Relaxed structures from a DFT study of a free-standing (101) film of 5 cation layers cut from tetragonal (P42/nmc) Hf0.5Zr0.5O2; indexed on a 3.6 × 3.6 × 5.2 Å cell, Hf and Zr in alternate planes, 1×2 cell, bare

They can include metastable forms, forms that only their symmetry keeps from distorting, and reference structures, such as a clean host or a free molecule. Many lattices were held, and may come from another functional. Learned potentials proposed many of the starting structures, and made any amorphous part.

A film (20 Hf, 80 O and 20 Zr atoms), relaxed in r2SCAN+rVV10:
120
Lattice="7.1594 0 0 7.1594 12.5941 0 0 0 27.7" pbc="T T F"
O 6.858 0.108 6.991
O 7.434 6.407 6.992
O 3.42 0.198 7.09
O 3.717 6.495 7.089
O 5.463 3.699 7.279
O 9.062 3.657 7.312
O 8.832 9.995 7.28
O 12.392 9.953 7.312
Hf 3.699 4.614 7.926
Hf 7.257 4.608 7.92
Hf 7.038 10.903 7.921
Hf 10.596 10.911 7.926
Zr 5.502 1.343 7.977
Zr 1.972 1.453 8.022
Zr 8.792 7.642 7.977
Zr 5.163 7.75 8.021
O 7.231 2.23 8.564
O 3.688 2.293 8.612
O 7.063 8.529 8.563
O 10.607 8.589 8.612
O 5.518 5.836 8.805
O 8.776 12.133 8.804
O 9.04 5.794 8.854
O 12.414 12.09 8.855
O 3.698 4.414 9.969
O 7.239 4.379 9.989
O 7.057 10.676 9.991
O 10.595 10.71 9.969
O 1.865 1.663 10.244
O 5.272 7.96 10.244
O 5.429 1.63 10.268
O 8.866 7.928 10.267
Hf 7.211 2.503 10.828
Hf 7.084 8.8 10.83
Hf 3.658 2.542 10.863
Zr 5.362 5.643 10.863
Zr 8.932 5.661 10.902
Hf 10.638 8.839 10.863
Zr 8.936 11.939 10.863
Zr 12.527 11.958 10.904
O 3.561 0.221 11.485
O 7.164 0.232 11.467
O 7.134 6.529 11.466
O 10.736 6.519 11.484
O 5.422 3.751 11.73
O 9.072 3.763 11.729
O 8.873 10.047 11.732
O 12.382 10.061 11.729
O 3.676 2.316 12.949
O 7.252 2.343 12.892
O 7.042 8.638 12.892
O 10.62 8.613 12.949
O 5.385 5.883 13.219
O 8.922 5.937 13.221
O 8.911 12.179 13.22
O 12.534 12.234 13.222
Hf 3.537 0.426 13.785
Hf 7.152 0.5 13.81
Zr 5.391 3.62 13.821
Zr 8.998 3.579 13.799
Hf 10.76 6.723 13.786
Hf 7.145 6.796 13.811
Zr 8.908 9.917 13.822
Zr 12.459 9.875 13.799
O 3.6 4.505 14.344
O 10.697 10.802 14.346
O 7.217 4.449 14.421
O 7.08 10.744 14.422
O 1.846 1.701 14.67
O 5.538 1.755 14.709
O 5.29 7.997 14.671
O 8.758 8.052 14.71
O 3.657 0.309 15.848
O 10.639 6.605 15.849
O 7.28 0.268 15.908
O 7.017 6.565 15.908
O 9.046 3.805 16.133
O 5.374 3.953 16.148
O 12.41 10.101 16.134
O 8.923 10.25 16.149
Hf 7.251 4.652 16.659
Hf 7.045 10.949 16.658
Zr 5.488 1.499 16.754
Zr 1.891 1.568 16.777
Hf 3.601 4.757 16.816
Zr 8.808 7.794 16.755
Zr 5.246 7.864 16.778
Hf 10.696 11.054 16.815
O 7.239 2.474 17.297
O 7.057 8.771 17.3
O 3.726 2.427 17.391
O 10.57 8.723 17.392
O 8.874 5.904 17.584
O 12.581 12.202 17.583
O 5.089 6.05 17.742
O 9.208 12.348 17.742
O 7.016 4.593 18.705
O 7.281 10.892 18.704
O 3.387 4.498 18.871
O 10.91 10.795 18.871
O 5.547 1.723 18.991
O 1.877 2.002 19.035
O 8.75 8.019 18.992
O 5.26 8.298 19.037
Hf 3.813 2.563 19.538
Hf 10.484 8.86 19.538
Hf 7.273 2.767 19.625
Hf 7.024 9.065 19.623
Zr 8.742 5.75 19.71
Zr 12.715 12.048 19.708
Zr 5.219 5.737 19.754
Zr 9.077 12.035 19.754
O 7.338 0.432 20.34
O 3.688 0.474 20.309
O 6.959 6.727 20.34
O 10.608 6.77 20.311
O 5.253 3.798 20.504
O 9.043 10.096 20.503
O 8.467 4.04 20.709
O 12.991 10.339 20.708

A film (20 Hf, 80 O and 20 Zr atoms), relaxed in r2SCAN+rVV10:
120
Lattice="7.1594 0 0 7.1594 12.5941 0 0 0 27.7" pbc="T T F"
O 3.856 0.134 6.998
O 10.446 6.424 6.993
O 0.144 0.219 7.086
O 7.01 6.517 7.09
O 5.263 3.719 7.279
O 8.82 3.677 7.311
O 9.048 10.018 7.278
O 12.648 9.975 7.312
Hf 3.467 4.626 7.921
Hf 7.026 4.635 7.926
Hf 7.285 10.934 7.926
Hf 10.842 10.925 7.919
Zr 5.222 1.367 7.979
Zr 1.594 1.473 8.018
Zr 9.086 7.658 7.978
Zr 5.558 7.773 8.021
O 3.492 2.257 8.562
O 7.038 2.311 8.613
O 10.817 8.548 8.562
O 7.274 8.612 8.612
O 5.205 5.857 8.802
O 9.101 12.153 8.804
O 8.841 5.811 8.856
O 12.629 12.112 8.854
O 3.488 4.4 9.991
O 7.023 4.432 9.968
O 7.285 10.731 9.97
O 10.824 10.696 9.988
O 1.702 1.683 10.243
O 5.45 7.98 10.242
O 5.293 1.652 10.265
O 9.015 7.947 10.266
Hf 3.512 2.524 10.829
Hf 10.797 8.821 10.827
Hf 7.067 2.56 10.863
Zr 5.361 5.661 10.86
Zr 8.952 5.681 10.906
Hf 7.244 8.859 10.862
Zr 8.949 11.96 10.861
Zr 12.519 11.977 10.902
O 7.163 0.243 11.482
O 3.562 0.25 11.466
O 7.146 6.538 11.483
O 10.749 6.549 11.467
O 5.302 3.769 11.732
O 8.81 3.783 11.728
O 9.009 10.067 11.73
O 12.658 10.08 11.727
O 7.05 2.335 12.95
O 3.471 2.361 12.892
O 7.262 8.633 12.948
O 10.838 8.659 12.891
O 5.338 5.902 13.22
O 8.96 5.956 13.222
O 8.971 12.2 13.219
O 12.51 12.253 13.222
Hf 7.188 0.446 13.787
Hf 3.572 0.518 13.812
Zr 5.333 3.638 13.823
Zr 8.884 3.596 13.798
Hf 7.122 6.743 13.786
Hf 10.739 6.816 13.811
Zr 8.978 9.935 13.822
Zr 12.585 9.895 13.797
O 7.123 4.523 14.348
O 7.187 10.82 14.347
O 3.506 4.468 14.421
O 10.804 10.767 14.421
O 1.718 1.719 14.672
O 5.185 1.774 14.711
O 5.432 8.017 14.67
O 9.125 8.071 14.71
O 7.067 0.327 15.85
O 7.243 6.625 15.848
O 3.445 0.287 15.91
O 10.867 6.584 15.909
O 8.838 3.823 16.135
O 12.631 10.12 16.134
O 5.349 3.97 16.151
O 8.961 10.267 16.15
Hf 3.472 4.672 16.658
Hf 10.838 10.968 16.66
Zr 5.236 1.517 16.757
Zr 1.673 1.585 16.78
Hf 7.123 4.776 16.816
Zr 9.073 7.816 16.757
Zr 5.478 7.882 16.778
Hf 7.188 11.072 16.816
O 3.484 2.492 17.303
O 10.826 8.789 17.302
O 6.998 2.445 17.393
O 7.312 8.743 17.392
O 9.007 5.925 17.583
O 12.461 12.221 17.585
O 5.636 6.068 17.743
O 8.675 12.365 17.743
O 3.708 4.615 18.705
O 10.602 10.909 18.706
O 7.338 4.516 18.872
O 6.974 10.813 18.872
O 5.178 1.74 18.994
O 1.687 2.017 19.038
O 9.131 8.038 18.994
O 5.464 8.314 19.036
Hf 6.912 2.582 19.54
Hf 7.398 8.879 19.54
Hf 3.451 2.786 19.622
Hf 10.86 9.08 19.624
Zr 9.14 5.769 19.709
Zr 12.328 12.065 19.711
Zr 5.504 5.756 19.756
Zr 8.806 12.052 19.758
O 3.387 0.448 20.343
O 7.036 0.491 20.315
O 10.923 6.748 20.342
O 7.274 6.789 20.315
O 5.47 3.818 20.506
O 8.838 10.114 20.508
O 9.416 4.059 20.706
O 12.055 10.353 20.707

A film (20 Hf, 80 O and 20 Zr atoms), relaxed in r2SCAN+rVV10:
120
Lattice="7.1594 0 0 7.1594 12.5941 0 0 0 27.7" pbc="T T F"
O 3.423 0.192 7.026
O 6.991 0.181 7.025
O 3.743 6.491 7.029
O 7.339 6.477 7.023
O 5.471 3.702 7.268
O 9.056 3.695 7.272
O 8.857 9.999 7.268
O 12.433 9.991 7.273
Hf 3.686 4.64 7.9
Hf 7.263 4.629 7.895
Hf 7.066 10.925 7.895
Hf 10.643 10.937 7.9
Zr 1.967 1.425 7.976
Zr 5.543 1.41 7.97
Zr 5.201 7.725 7.977
Zr 8.786 7.705 7.969
O 3.691 2.285 8.565
O 7.264 2.285 8.56
O 7.065 8.58 8.56
O 10.637 8.584 8.566
O 5.451 5.834 8.8
O 9.039 5.828 8.808
O 8.878 12.13 8.801
O 12.446 12.126 8.806
O 7.211 4.419 9.949
O 7.117 10.716 9.948
O 3.635 4.416 9.959
O 10.695 10.714 9.96
O 1.875 1.674 10.222
O 5.463 1.66 10.226
O 5.294 7.971 10.222
O 8.867 7.957 10.228
Hf 3.678 2.534 10.81
Hf 7.249 2.547 10.82
Hf 7.081 8.844 10.82
Hf 10.651 8.832 10.811
Zr 5.329 5.663 10.851
Zr 8.912 5.675 10.863
Zr 9.001 11.961 10.852
Zr 12.577 11.971 10.862
O 3.625 0.257 11.437
O 10.704 6.553 11.438
O 7.216 0.24 11.451
O 7.112 6.538 11.452
O 5.39 3.771 11.703
O 8.94 3.779 11.705
O 8.936 10.069 11.703
O 12.548 10.076 11.705
O 7.148 2.34 12.904
O 3.576 2.361 12.878
O 7.181 8.637 12.904
O 10.751 8.658 12.878
O 5.316 5.909 13.193
O 8.931 5.95 13.192
O 9.012 12.207 13.192
O 12.557 12.247 13.192
Hf 3.619 0.514 13.779
Hf 7.221 0.457 13.763
Zr 5.333 3.633 13.794
Zr 8.887 3.601 13.774
Hf 7.106 6.754 13.763
Hf 10.709 6.811 13.779
Zr 8.994 9.93 13.794
Zr 12.6 9.899 13.774
O 7.125 4.519 14.324
O 7.203 10.817 14.323
O 3.515 4.471 14.393
O 10.812 10.768 14.393
O 1.772 1.726 14.648
O 5.395 8.024 14.647
O 5.28 1.761 14.678
O 9.048 8.058 14.677
O 7.122 0.324 15.826
O 7.205 6.622 15.826
O 3.494 0.294 15.874
O 10.835 6.591 15.874
O 8.844 3.83 16.112
O 5.346 3.96 16.124
O 12.643 10.127 16.111
O 8.981 10.258 16.123
Hf 3.476 4.68 16.635
Hf 10.851 10.977 16.636
Zr 5.247 1.524 16.731
Zr 9.079 7.821 16.731
Zr 1.684 1.585 16.753
Hf 7.12 4.774 16.785
Zr 5.484 7.882 16.752
Hf 7.207 11.071 16.785
O 3.496 2.491 17.277
O 10.831 8.788 17.275
O 7.013 2.445 17.366
O 7.314 8.743 17.365
O 8.996 5.932 17.558
O 12.49 12.228 17.559
O 5.606 6.057 17.71
O 8.722 12.354 17.71
O 3.695 4.613 18.681
O 10.632 10.909 18.682
O 7.332 4.52 18.842
O 6.998 10.818 18.841
O 5.191 1.746 18.969
O 1.696 2.01 19.011
O 9.136 8.044 18.969
O 5.472 8.307 19.008
Hf 6.922 2.587 19.515
Hf 7.404 8.885 19.515
Hf 3.457 2.786 19.598
Hf 10.871 9.081 19.599
Zr 5.504 5.76 19.728
Zr 9.139 5.768 19.683
Zr 8.823 12.056 19.729
Zr 12.347 12.065 19.684
O 3.404 0.447 20.317
O 7.05 0.492 20.287
O 10.923 6.747 20.316
O 7.276 6.789 20.286
O 5.469 3.821 20.477
O 8.858 10.118 20.479
O 9.405 4.052 20.677
O 12.084 10.347 20.677
